Relaxed structures: amorphous SiO2/HfO2 with an oxide layer of 75% Nb and 25% In

Each slab has the added oxide between SiO2 below and HfO2 above. Learned potentials melted, quenched and relaxed it. DFT then relaxed only its middle, for up to 12 steps.

A slab (Hf24In2Nb6O114Si24), relaxed in r2SCAN:
170
Lattice="10.5 0 0 0 10.5 0 0 0 30" pbc="T T F"
O 3.506 0.895 5.352
O 6.03 0.002 5.479
O 0.724 1.404 5.502
O 8.492 1.073 5.58
O 3.828 8.836 5.791
Si 4.524 10.298 6.015
Si 2.151 1.126 6.235
Si 7.138 0.727 6.425
Si 9.848 1.529 6.359
O 7.426 4.479 6.408
O 1.508 7.546 6.352
O 4.62 3.964 6.464
O 1.972 4.996 6.561
O 9.909 5.659 6.642
O 9.697 3.078 6.766
Si 2.565 8.672 6.835
O 6.497 2.115 6.995
Si 0.924 6.165 7.026
O 1.912 10.171 6.957
O 2.488 2.455 7.131
Si 6.124 3.7 7.067
Si 3.104 3.962 7.131
Si 8.919 4.444 7.114
O 7.571 10.186 7.608
O 4.598 0.019 7.653
O 9.974 0.565 7.673
O 3.237 8.404 8.31
Si 8.942 10.105 8.491
O 6.092 4.233 8.61
O 3.309 4.565 8.597
O 0.801 6.593 8.595
O 8.658 4.427 8.733
O 9.435 8.549 8.725
Si 4.135 9.627 8.938
Si 7.347 4.016 9.631
Si 10.283 7.426 9.575
O 5.452 9.182 9.682
O 8.861 0.347 9.944
Si 3.425 3.965 10.05
O 3.25 10.436 10.038
O 3.97 2.43 10.063
O 9.243 6.385 10.211
O 7.395 2.507 10.273
O 1.902 3.966 10.622
O 7.274 7.936 10.692
O 7.134 5.119 10.789
O 0.474 8.034 10.925
Si 7.945 1.142 11.019
Si 3.485 1.194 11.005
O 4.35 4.793 11.085
Si 7.893 6.519 11.063
Si 6.177 9.04 11.113
O 6.892 10.48 11.477
O 2.129 1.629 11.777
Si 1.757 3.193 12.032
O 4.574 0.952 12.186
O 5.186 8.441 12.226
O 8.667 1.685 12.402
O 0.262 3.235 12.498
Si 0.701 7.572 12.479
O 2.341 7.616 12.55
Si 4.35 4.479 12.683
O 8.098 6.618 12.658
O 0.129 6.065 12.854
O 2.835 3.92 13.035
O 5.389 3.296 13.098
Si 9.444 2.809 13.279
O 4.735 5.869 13.393
Si 5.04 1.762 13.515
O 8.661 4.22 13.465
Si 9.156 5.763 13.515
Nb 3.913 7.584 13.55
O 0.018 8.493 13.618
O 6.252 1.049 14.342
O 3.839 1.718 14.592
O 4.493 9.176 14.573
O 7.516 8.894 14.709
O 9.919 2.439 14.804
O 8.999 6.358 15.027
O 3.078 7.105 15.105
Hf 9.353 8.487 15.254
Nb 6.03 9.853 15.252
O 0.879 4.916 15.83
O 3.943 4.095 15.894
O 9.913 10.206 15.992
O 2.043 0.906 16.138
Nb 3.473 2.377 16.329
Nb 10.483 3.397 16.36
In 2.739 5.641 16.453
In 7.789 6.001 16.796
O 5.872 6.794 16.832
O 8.856 4.159 17.033
O 5.8 9.636 17.028
Nb 0.875 10.419 17.146
O 8.957 7.853 17.19
O 1.588 8.705 17.215
O 1.897 3.123 17.293
O 4.856 1.937 17.488
O 10.164 1.973 17.659
O 3.143 6.315 18.374
Hf 5.624 7.93 18.408
O 1.813 0.633 18.817
O 7.522 6.709 18.817
O 10.192 9.682 18.818
O 7.034 4.167 18.875
Hf 8.899 3.071 19.017
O 0.205 4.278 18.975
O 3.849 8.971 19.002
O 0.171 7.091 19.078
Hf 2.098 7.914 19.058
O 7.19 9.117 19.11
Hf 5.542 2.808 19.209
O 3.619 3.603 19.245
Nb 8.981 8.107 19.216
O 7.454 1.668 19.421
Hf 1.62 2.73 19.409
O 5.288 6.542 20.052
O 10.207 1.984 20.187
O 5.158 1.232 20.335
Hf 3.644 5.306 20.389
Hf 6.973 0.011 20.519
Hf 0.353 0.174 20.512
Hf 7.119 5.519 20.458
Hf 0.196 5.587 20.52
Hf 3.576 10.471 20.485
O 2.057 6.574 20.669
O 8.829 4.21 20.831
O 8.895 6.826 20.771
O 1.877 9.213 20.846
O 5.476 4.112 20.949
O 8.919 9.572 20.922
O 2.136 1.391 20.979
O 1.808 4.114 20.971
O 5.375 9.373 21.046
O 0.16 0.007 22.608
O 3.655 0.005 22.612
O 7.158 0.006 22.613
O 0.161 5.256 22.604
O 3.646 5.257 22.604
O 7.151 5.256 22.6
O 0.16 2.73 22.806
O 3.658 2.729 22.805
O 7.162 2.731 22.802
O 0.154 7.981 22.799
O 3.653 7.98 22.805
O 7.155 7.98 22.796
Hf 1.908 3.847 23.092
Hf 5.408 3.846 23.086
Hf 8.911 3.844 23.089
Hf 1.904 9.098 23.093
Hf 5.405 9.097 23.096
Hf 8.906 9.098 23.092
Hf 0.16 1.258 24.196
Hf 3.659 1.26 24.195
Hf 7.16 1.263 24.195
Hf 0.154 6.511 24.189
Hf 3.651 6.508 24.189
Hf 7.153 6.51 24.185
O 1.911 2.409 24.623
O 5.412 2.41 24.615
O 8.909 2.41 24.622
O 1.905 5.218 24.566
O 5.401 5.217 24.555
O 8.904 5.219 24.556
O 1.9 7.66 24.619
O 5.406 7.657 24.617
O 8.901 7.66 24.616
O 1.907 10.466 24.567
O 5.408 10.467 24.569
O 8.913 10.467 24.566

A slab (Hf24In2Nb6O114Si24), relaxed in r2SCAN:
170
Lattice="10.5 0 0 0 10.5 0 0 0 29" pbc="T T F"
O 4.682 3.587 5.036
O 3.889 1.062 5.12
O 7.399 4.626 5.148
O 5.248 6.187 5.114
O 4.439 8.883 5.21
O 2.062 2.992 5.473
Si 5.783 4.693 5.531
O 0.279 1.008 5.553
O 9.86 3.636 5.724
Si 3.622 2.554 5.759
O 8.658 9.953 5.809
O 9.553 6.292 5.882
Si 5.192 7.603 5.908
Si 4.602 10.347 5.917
Si 0.587 2.57 6.045
Si 8.778 4.847 6.048
O 6.201 0.14 6.085
O 6.732 8.081 6.185
O 0.325 8.695 6.32
Si 10.162 10.208 6.35
Si 7.301 9.563 6.588
Si 10.303 7.266 6.974
O 5.727 4.439 7.124
O 4.367 7.405 7.279
O 3.867 2.398 7.379
O 4.069 10.345 7.463
O 8.222 4.952 7.595
O 1.017 6.368 7.59
O 0.714 2.523 7.66
O 10.142 0.188 7.904
O 9.318 7.638 8.218
O 7.586 9.566 8.19
Si 6.739 4.906 8.281
Si 4.22 1.172 8.405
Si 10.347 1.604 8.671
Si 4.479 6.776 8.752
O 5.945 6.127 8.884
O 8.962 2.292 9.027
O 5.65 1.274 9.113
O 3.139 5.928 9.073
Si 1.524 6.167 9.143
Si 8.416 8.622 9.191
O 3.132 1.261 9.539
O 6.851 3.831 9.466
O 0.789 4.934 9.925
O 0.716 1.163 9.959
O 1.221 7.525 9.99
O 4.719 7.857 10.007
Si 8.03 2.985 10.154
O 7.431 7.766 10.162
O 9.064 9.709 10.213
Si 2.129 0.677 10.589
Si 5.957 1.012 10.701
O 2.462 9.611 10.842
Si 6.049 8.319 10.856
O 6.168 9.922 10.862
O 7.333 1.821 11.025
O 8.951 4.035 10.958
Si 10.425 4.587 11.28
Si 1.491 8.401 11.324
O 4.75 1.49 11.61
Si 9.41 10.055 11.746
O 9.824 1.116 12.018
O 0.231 9.161 11.98
O 2.078 1.327 12.096
O 0.626 3.437 12.191
O 10.293 5.932 12.151
O 6.056 7.919 12.463
Si 0.611 1.888 12.626
O 1.892 7.437 12.572
O 8.404 9.76 12.972
Si 0.689 6.601 13.334
In 4.208 1.156 13.484
O 5.998 10.498 13.92
O 1.429 5.405 14.141
Nb 6.448 8.811 14.137
O 0.569 1.482 14.174
O 10.192 7.431 14.31
O 5.208 2.58 14.534
In 9.224 0.122 14.72
O 2.983 0.033 14.832
O 8.318 1.97 15.06
O 8.818 5.053 15.077
O 8.071 8.762 15.258
O 5.038 8.525 15.367
O 2.752 3.154 15.602
Nb 8.996 6.894 15.827
Nb 1.621 4.749 15.895
Hf 1.693 1.433 15.955
Nb 8.631 3.451 16.072
O 0.157 3.225 16.2
O 0.044 0.173 16.346
Hf 4.817 2.98 16.318
O 7.204 6.605 16.3
O 3.1 5.681 16.402
O 6.79 3.941 16.53
O 0.19 5.964 16.464
Nb 4.022 9.817 16.485
O 3.82 1.195 16.76
O 2.702 9.225 17.518
O 9.25 7.478 17.696
O 5.775 1.978 17.9
O 8.513 2.011 17.936
O 5.492 9.826 17.916
O 1.475 1.602 17.978
O 4.85 4.386 18.021
O 8.747 4.72 18.014
Hf 6.616 5.647 17.983
O 5.03 6.962 18.071
O 1.635 4.459 18.152
O 8.451 10.009 18.169
Hf 10.188 0.717 18.315
O 1.682 7.035 18.345
Hf 3.343 5.857 18.497
Nb 6.92 0.652 18.61
Hf 0.007 5.943 18.56
O 7.083 7.239 19.409
Hf 8.691 8.414 19.521
Hf 1.73 2.984 19.59
Hf 8.661 3.347 19.606
Hf 5.16 8.418 19.566
Hf 1.895 8.568 19.62
O 3.458 2.038 19.725
Hf 5.084 3.08 19.661
O 10.312 2.081 19.827
O 0.11 9.831 19.755
O 6.857 4.484 19.896
O 3.499 7.264 20.003
O 10.294 7.306 20.011
O 6.963 1.867 20.06
O 3.412 4.532 20.096
O 10.341 4.565 20.086
O 3.507 9.73 20.065
O 6.847 9.767 20.079
O 1.673 3.403 21.711
O 5.172 3.403 21.711
O 8.667 3.405 21.714
O 1.683 8.653 21.708
O 5.184 8.653 21.712
O 8.678 8.655 21.708
O 1.675 0.682 21.901
O 5.177 0.681 21.908
O 8.675 0.685 21.905
O 1.677 5.932 21.905
O 5.179 5.932 21.907
O 8.678 5.933 21.906
Hf 3.426 4.819 22.192
Hf 6.926 4.818 22.195
Hf 10.425 4.819 22.194
Hf 3.426 10.069 22.191
Hf 6.927 10.068 22.194
Hf 10.425 10.07 22.187
Hf 1.673 2.154 23.294
Hf 5.173 2.156 23.297
Hf 8.673 2.155 23.298
Hf 1.679 7.406 23.293
Hf 5.181 7.406 23.298
Hf 8.68 7.406 23.295
O 3.421 1.011 23.717
O 6.924 1.008 23.722
O 10.425 1.007 23.718
O 3.422 3.453 23.669
O 6.916 3.45 23.672
O 10.418 3.45 23.668
O 3.428 6.262 23.717
O 6.93 6.258 23.723
O 10.43 6.26 23.721
O 3.431 8.704 23.669
O 6.932 8.702 23.671
O 10.429 8.702 23.66

A slab (Hf24In2Nb6O114Si24), relaxed in r2SCAN:
170
Lattice="10.5 0 0 0 10.5 0 0 0 30" pbc="T T F"
O 6.951 3.549 5.42
O 6.337 0.711 5.49
O 8.089 6.135 5.745
O 4.456 2.57 5.79
O 9.718 8.455 5.802
Si 6.037 2.273 5.931
O 7.079 8.586 5.972
O 1.895 8.942 5.954
O 0.237 0.528 6.097
Si 8.378 7.651 6.338
O 2.039 2.406 6.427
Si 7.242 4.876 6.392
Si 0.393 9.435 6.396
Si 6.135 9.835 6.411
O 3.613 6.975 6.481
O 4.548 9.423 6.461
O 5.799 5.492 6.786
Si 3.227 8.515 6.809
O 9.952 2.892 6.918
Si 0.662 1.818 7.003
Si 3.451 2.865 7.046
O 3.433 4.455 7.328
Si 4.321 5.8 7.352
O 6.229 2.314 7.529
O 8.01 4.345 7.737
O 8.595 7.397 7.925
O 6.647 10.227 7.909
O 0.296 9.447 8.009
Si 8.977 3.139 8.2
O 2.76 8.645 8.383
Si 6.831 1.205 8.53
O 3.767 2.085 8.463
O 0.946 1.65 8.614
O 8.358 1.677 8.632
O 4.397 6.359 8.848
Si 1.286 8.733 9.07
O 0.512 7.299 9.247
Si 9.359 7.387 9.329
O 9.943 3.622 9.409
O 5.888 1.194 9.824
Si 0.62 2.583 9.934
Si 4.389 1.814 9.952
O 9.073 8.77 10.173
O 8.931 6.182 10.312
O 1.982 3.388 10.418
Si 4.772 6.119 10.374
O 1.083 9.342 10.602
O 3.444 0.7 10.675
O 6.015 5.122 10.663
O 5.197 7.592 10.873
O 4.645 3.027 11.016
O 3.443 5.583 11.114
O 10.486 1.879 11.216
O 0.81 5.501 11.163
Si 2.141 4.686 11.41
Si 10.16 8.936 11.379
O 7.265 2.857 11.624
Si 5.984 3.786 11.6
Si 9.865 6.002 11.654
Si 3.422 0.179 12.197
O 10.175 7.526 12.211
In 9.159 2.958 12.334
Si 5.051 8.209 12.334
O 3.671 9.086 12.389
O 9.642 9.986 12.49
O 6.24 9.274 12.637
O 9.221 4.98 12.69
O 2.044 0.587 12.941
O 4.65 0.958 12.998
O 2.178 4.382 13.005
O 5.771 4.342 13.165
O 5.114 6.975 13.399
O 7.886 0.753 13.886
Nb 6.044 0.151 13.953
Si 9.01 10.056 13.969
O 10.174 2.244 14.058
Nb 1.2 1.347 14.425
Si 2.324 4.417 14.609
Nb 5.546 5.533 14.598
O 8.121 8.843 14.604
O 2.271 2.818 14.948
O 3.791 5.067 14.998
O 10.283 10.217 14.98
O 5.195 9.47 15.092
O 7.524 5.639 15.372
O 5.747 1.372 15.548
O 1.285 5.23 15.516
O 2.508 8.213 15.557
O 1.929 0.421 15.94
O 5.723 7.151 15.891
Hf 7.784 7.644 16.097
O 5.883 3.986 16.162
Nb 4.134 8.355 16.32
O 9.748 7.19 16.416
In 0.65 8.82 16.386
O 9.468 4.29 16.806
Nb 7.667 4.472 16.98
Nb 5.461 2.279 17.073
O 3.609 2.462 17.349
Hf 0.438 5.608 17.276
O 3.909 9.832 17.597
O 3.993 7.074 17.666
Hf 2.32 0.794 17.826
O 7.372 2.723 17.784
O 7.668 8.688 17.764
O 1.172 7.414 18.141
O 0.756 9.999 18.174
O 2.156 4.961 18.294
O 7.092 5.604 18.325
O 5.847 0.87 18.431
O 1.295 2.34 18.547
O 5.273 3.419 19.145
O 9.974 5.256 19.227
Hf 2.846 6.739 19.188
Hf 3.136 3.458 19.256
O 3.44 1.167 19.621
O 5.573 8.231 19.563
Hf 4.606 9.999 19.55
Hf 7.47 8.662 19.708
O 9.004 1.796 19.814
Hf 7.065 1.975 19.753
O 2.933 8.773 19.795
Hf 0.866 8.933 19.919
O 9.486 8.149 19.995
Hf 6 5.241 20.076
O 3.999 5.34 20.09
Hf 0.376 2.005 20.29
O 6.858 0.01 20.575
O 1.137 0.232 20.742
Hf 9.704 6.257 20.742
O 7.457 6.791 20.731
O 1.261 7.007 20.748
O 1.752 3.483 20.792
O 7.135 3.759 20.802
O 0.345 1.894 22.414
O 5.593 1.894 22.421
O 0.345 5.394 22.416
O 5.594 5.394 22.422
O 0.345 8.893 22.416
O 5.595 8.893 22.421
O 2.872 1.889 22.616
O 8.12 1.889 22.617
O 2.872 5.389 22.615
O 8.121 5.39 22.616
O 2.873 8.889 22.613
O 8.123 8.888 22.617
Hf 1.76 0.139 22.9
Hf 7.009 0.138 22.905
Hf 1.76 3.639 22.899
Hf 7.008 3.639 22.905
Hf 1.759 7.139 22.899
Hf 7.009 7.139 22.905
Hf 4.345 1.887 24.006
Hf 9.597 1.888 24
Hf 4.344 5.388 24.005
Hf 9.596 5.389 24.001
Hf 4.344 8.887 24.004
Hf 9.597 8.887 24.003
O 0.392 0.142 24.373
O 3.2 0.138 24.428
O 5.64 0.141 24.378
O 8.452 0.138 24.428
O 0.392 3.64 24.371
O 3.199 3.64 24.427
O 5.641 3.641 24.379
O 8.452 3.639 24.427
O 0.393 7.141 24.373
O 3.199 7.138 24.426
O 5.64 7.142 24.379
O 8.451 7.138 24.43

A slab (Hf24In2Nb6O114Si24), relaxed in r2SCAN:
170
Lattice="10.5 0 0 0 10.5 0 0 0 30" pbc="T T F"
O 7.549 8.555 5.359
O 9.002 6.321 5.54
O 10.416 8.448 5.495
O 5.518 10.246 5.703
O 6.22 2.295 5.89
Si 8.935 7.883 5.9
O 3.552 1.296 6
O 8.865 1.651 6.083
O 2.268 9.375 6.112
O 0.997 1.225 6.229
O 2.024 6.709 6.152
O 8.237 4.099 6.35
O 0.493 4.634 6.298
Si 5.123 1.172 6.38
Si 1.264 8.144 6.399
Si 6.49 9.203 6.437
Si 2.34 0.419 6.634
Si 7.66 2.62 6.602
Si 9.44 5.14 6.568
Si 1.809 5.321 7.019
Si 10.136 1.412 7.053
O 3.163 4.462 7.321
O 5.609 8.139 7.293
O 8.773 8.165 7.508
O 7.305 10.165 7.486
O 9.89 0.076 7.932
O 0.75 8.021 7.948
O 5.156 1.197 8.018
O 9.471 5.821 8.046
O 10.246 2.674 8.082
O 2.434 0.303 8.244
O 7.465 2.416 8.206
Si 8.641 9.618 8.21
O 1.423 5.681 8.572
O 5.323 3.706 8.718
Si 4.047 4.688 8.713
O 4.529 6.225 8.724
Si 0.167 6.698 8.744
Si 5.025 7.752 8.769
Si 6.013 2.256 8.915
O 3.753 8.69 9.185
Si 2.914 10.02 9.565
Si 10.493 2.741 9.727
O 6.259 7.851 9.814
O 8.41 9.496 9.781
O 3.171 4.317 9.974
O 1.503 2.132 10.086
O 10.171 7.025 10.229
O 1.599 9.604 10.435
O 3.908 0.369 10.507
O 6.024 1.832 10.49
O 0.441 4.18 10.457
O 9.247 2.186 10.592
Si 7.25 8.793 10.666
Si 1.985 3.587 10.758
Si 5.28 0.623 11.313
O 6.347 9.912 11.354
Si 9.643 7.343 11.711
O 8.12 7.916 11.71
Si 1.216 9.573 11.994
O 2.535 3.567 12.219
O 0.226 8.346 12.357
O 0.42 0.421 12.515
In 9.22 2.37 12.586
O 9.512 6.061 12.727
O 4.828 0.816 12.861
O 2.558 9.473 12.889
O 4.846 8.899 13.608
O 7.965 1.242 13.744
Si 3.714 10.373 13.667
O 2.607 1.293 13.809
Si 1.007 1.051 13.927
O 8.145 3.824 13.947
O 0.348 2.544 13.964
In 2.353 3.59 14.167
O 1.581 5.533 14.223
Nb 8.595 5.576 14.298
O 7.284 6.928 14.357
Nb 5.562 7.683 14.758
O 0.658 0.106 15.158
Nb 7.279 1.951 15.304
O 4.685 6.145 15.272
O 3.622 10.189 15.324
O 2.67 7.694 15.549
O 5.915 3.279 15.555
O 9.812 5.688 15.634
Nb 1.185 6.464 15.746
O 3.298 3.332 15.926
O 6.223 0.579 15.951
Hf 1.785 9.474 16.319
O 0.371 8.086 16.408
O 5.302 8.389 16.438
O 8.546 2.271 16.625
Si 4.709 3.398 16.657
O 7.534 5.286 17.007
Hf 4.615 0.099 17.072
O 2.158 5.556 17.098
Hf 4.009 6.715 17.14
O 7.972 8.547 17.303
O 2.595 0.614 17.41
O 4.901 4.715 17.64
O 4.822 2.122 17.74
O 3.102 8.543 17.838
O 0.535 3.036 18.433
Hf 8.93 2.776 18.535
Nb 6.94 5.182 18.628
O 5.596 6.912 18.623
O 5.663 9.842 18.683
Nb 7.162 8.464 18.802
O 6.846 3.226 18.941
O 0.451 6.586 18.875
O 0.889 9.907 18.882
Hf 1.587 4.722 19.031
Hf 1.849 1.493 19.088
O 3.051 6.264 19.323
O 8.873 4.606 19.446
Hf 1.804 8.104 19.356
O 9.017 1.192 19.54
O 2.965 3.351 19.494
O 7.832 6.708 19.605
O 3.613 0.989 19.876
Hf 4.993 2.794 19.878
O 8.372 9.141 20.04
Hf 9.71 6.31 20.397
Hf 10.003 10.201 20.406
Hf 4.624 6.716 20.491
Hf 4.77 10.048 20.528
O 5.482 4.822 20.57
O 3.343 8.487 20.598
O 0.715 4.956 20.832
O 0.91 1.16 20.853
O 5.888 1.283 20.885
O 0.41 8.219 20.893
O 5.892 8.28 20.907
O 4.674 3.051 22.546
O 9.927 3.054 22.536
O 4.676 6.548 22.546
O 9.927 6.547 22.536
O 4.679 10.048 22.544
O 9.93 10.046 22.536
O 1.954 3.042 22.738
O 7.201 3.047 22.741
O 1.954 6.542 22.74
O 7.203 6.545 22.741
O 1.957 10.043 22.735
O 7.204 10.045 22.737
Hf 0.844 1.292 23.02
Hf 6.091 1.295 23.03
Hf 0.841 4.793 23.023
Hf 6.089 4.797 23.031
Hf 0.844 8.292 23.021
Hf 6.092 8.296 23.029
Hf 3.425 3.042 24.13
Hf 8.679 3.046 24.123
Hf 3.426 6.542 24.13
Hf 8.68 6.544 24.125
Hf 3.427 10.042 24.127
Hf 8.681 10.044 24.122
O 4.722 1.296 24.501
O 9.974 1.298 24.49
O 4.72 4.797 24.504
O 9.973 4.798 24.497
O 4.722 8.294 24.501
O 9.974 8.294 24.492
O 2.28 1.29 24.551
O 7.535 1.295 24.551
O 2.279 4.79 24.553
O 7.532 4.795 24.554
O 2.28 8.294 24.552
O 7.534 8.297 24.552

A slab (Hf24In2Nb6O114Si24), relaxed in r2SCAN:
170
Lattice="10.5 0 0 0 10.5 0 0 0 30" pbc="T T F"
O 5.884 4.93 5.433
O 6.747 2.186 5.519
O 7.482 9.965 5.585
O 4.007 6.961 5.717
O 6.456 7.503 5.731
O 4.28 2.982 5.882
O 2.08 8.963 5.925
O 2.395 1.121 6.001
Si 5.82 3.424 6.089
O 1.711 3.65 6.085
O 1.597 6.34 6.054
Si 5.43 6.338 6.16
Si 7.099 0.85 6.386
Si 2.645 7.499 6.407
O 8.898 7.745 6.444
Si 7.484 8.54 6.397
Si 2.865 2.581 6.522
O 9.919 5.189 6.504
Si 1.023 4.974 6.696
Si 1.762 10.338 6.756
O 0.201 0.15 7.085
O 5.765 0.5 7.285
Si 9.241 6.435 7.334
O 8.332 1.097 7.405
O 6.34 3.605 7.63
O 5.428 6.012 7.775
O 7.07 8.876 7.945
O 7.943 5.783 8.025
O 2.886 7.628 8.011
O 3.097 2.569 8.121
Si 9.657 0.679 8.216
O 2.472 10.2 8.199
O 1.308 4.886 8.298
Si 6.574 5.019 8.412
O 10.321 6.966 8.455
Si 6.027 9.979 8.536
Si 3.154 8.936 8.933
O 10.076 2.051 9.01
O 4.735 9.194 9.063
Si 0.479 5.752 9.386
O 9.48 10.076 9.394
Si 3.079 2.819 9.721
O 6.6 0.175 9.855
O 10.061 4.551 10.019
O 6.641 4.981 9.996
Si 0.008 2.982 10.245
O 4.071 1.653 10.292
O 3.677 4.238 10.321
O 1.6 2.753 10.385
O 2.614 8.633 10.416
O 1.365 6.319 10.57
Si 9.445 9.817 10.982
O 6.419 2.728 11.229
Si 2.372 7.313 11.321
Si 6.742 4.281 11.429
O 9.659 8.217 11.396
Si 6.582 10.117 11.399
O 6.175 8.59 11.539
Si 5.019 1.946 11.588
O 9.745 2.554 11.629
O 3.741 6.499 11.629
O 8.146 10.373 11.771
Si 3.889 4.59 11.932
O 0.283 10.239 11.875
O 5.531 0.555 12.235
O 8.116 4.522 12.224
O 5.536 5.033 12.284
O 4.188 2.98 12.496
Si 0.22 8.736 12.567
In 5.542 7.154 12.743
O 1.595 7.891 12.651
Si 9.239 3.514 12.84
O 2.656 4.773 12.992
O 0.036 4.278 13.432
O 7.366 7.022 13.866
O 9.931 8.834 13.98
O 8.515 2.773 14.119
O 4.299 6.905 14.365
Nb 1.614 4.354 14.533
O 7.045 9.561 14.784
Nb 8.421 8.069 14.862
O 3.061 3.216 15.213
O 1.732 6.014 15.415
O 9.576 6.761 15.593
O 5.987 3.177 15.776
Nb 7.795 2.929 15.874
Nb 3.57 6.93 16.024
O 0.524 3.878 16.063
O 5.228 0.722 16.157
Nb 4.181 2.355 16.431
Nb 6.228 9.673 16.443
O 5.035 8.278 16.549
O 8.488 4.466 16.736
O 8.001 1.315 16.75
Hf 10.434 5.603 16.823
O 2.401 8.155 16.817
O 7.866 8.403 16.809
O 2.902 1.141 17.009
O 3.774 5.46 17.136
O 4.21 3.032 18.235
O 1.314 6.145 18.446
O 9.335 6.474 18.448
O 6.57 10 18.481
O 9.446 2.842 18.647
O 6.829 2.888 18.663
O 6.749 6.411 18.732
Hf 2.475 8.288 18.794
O 9.088 9.912 18.766
O 1.325 10.033 18.753
Hf 8.201 1.268 18.895
O 1.746 2.998 18.881
In 8.044 4.648 18.874
Hf 2.867 4.743 18.921
Hf 8.023 8.107 18.852
Hf 2.682 1.102 19.006
O 3.846 9.668 19.174
O 3.77 6.879 19.448
Hf 5.505 2.95 20.141
Hf 0.191 2.948 20.224
Hf 0.101 6.369 20.221
Hf 5.494 10.103 20.209
O 4.29 1.327 20.277
O 4.303 4.578 20.288
Hf 5.498 6.322 20.25
Hf 10.485 9.92 20.257
O 9.529 4.693 20.43
O 9.376 8.072 20.432
O 9.507 1.207 20.512
O 6.819 1.159 20.613
O 1.441 8.127 20.597
O 6.502 8.25 20.568
O 1.503 1.17 20.716
O 6.753 4.648 20.715
O 1.576 4.804 20.68
O 0.349 2.935 22.349
O 5.6 2.935 22.343
O 0.352 6.434 22.338
O 5.603 6.435 22.336
O 0.353 9.948 22.339
O 5.604 9.945 22.341
O 2.874 2.934 22.543
O 8.125 2.938 22.546
O 2.874 6.432 22.527
O 8.125 6.44 22.534
O 2.878 9.938 22.529
O 8.128 9.942 22.537
Hf 1.758 1.185 22.829
Hf 7.01 1.189 22.831
Hf 1.757 4.683 22.828
Hf 7.01 4.688 22.825
Hf 1.762 8.186 22.816
Hf 7.012 8.19 22.824
Hf 4.345 2.933 23.925
Hf 9.593 2.938 23.932
Hf 4.343 6.433 23.915
Hf 9.594 6.438 23.921
Hf 4.344 9.935 23.92
Hf 9.597 9.939 23.923
O 0.386 1.185 24.302
O 5.634 1.187 24.3
O 0.384 4.69 24.299
O 5.633 4.687 24.292
O 0.385 8.19 24.283
O 3.195 8.183 24.341
O 5.633 8.186 24.288
O 3.194 1.181 24.355
O 8.446 1.188 24.359
O 3.195 4.688 24.351
O 8.444 4.693 24.354
O 8.447 8.189 24.352
